Relaxed point defects in SnPt3 (Pm-3m)

Each is one defect in a periodic cell, named by the atoms that it adds and removes. Nearby atoms may have rearranged, and its site needn't be the most stable one. Unless it was free, the lattice is the bulk crystal's, which may come from another functional.

One Pt vacancy (Pt35Sn12), relaxed in r2SCAN:
47
Lattice="4.0253 8.0506 4.0253 4.0253 4.0253 -8.0506 -8.0506 4.0253 4.0253" pbc="T T T"
Sn 4.039 4.108 -7.962
Pt 2.022 4.023 -6.041
Sn 4.011 7.968 -4.114
Pt -1.976 6.041 -4.013
Pt 2.025 6.028 -4.035
Sn 0 8.051 -4.025
Pt 6.038 10.063 -4.025
Pt 3.996 9.978 -2.069
Pt 0.009 2.001 -2.006
Pt 2.013 4.025 -2.013
Pt 4.016 6.049 -2.019
Pt -4.024 6.054 -2.013
Pt 1.949 8.027 -2.028
Pt -2.018 8.053 -2.016
Pt -0.04 10.077 -1.994
Pt 2.013 12.076 -2.013
Pt -0.002 5.952 -1.945
Sn -4.034 8.133 -0.091
Pt -1.946 2.015 0.03
Sn -4.027 4.031 -0.002
Pt -2.013 6.038 0
Pt 2.044 6.036 0.021
Sn 0.002 8.045 0.002
Sn 4.025 8.051 0
Pt -2.079 10.061 -0.03
Pt 2.025 10.05 -0.005
Pt 6.007 10.065 -0.021
Sn 0.009 12.082 -0.001
Sn 4.019 12.062 -0.006
Sn 0.009 3.943 0.091
Pt -4.023 6.124 1.945
Pt -3.985 1.999 1.994
Pt -5.974 4.049 2.028
Pt -2.007 4.023 2.016
Pt 2.004 4.028 2.016
Pt -0.001 6.022 2.013
Pt -1.996 8.066 1.994
Pt 1.998 8.06 2.041
Pt 0 10.063 2.013
Pt -1.998 12.066 1.984
Pt 1.996 12.06 2.032
Pt -6.05 6.048 4.035
Pt -2.049 6.035 4.013
Sn -0.009 8.044 4.026
Sn -4.019 8.065 4.031
Pt -2.025 10.076 4.03
Pt -3.996 10.148 6.094
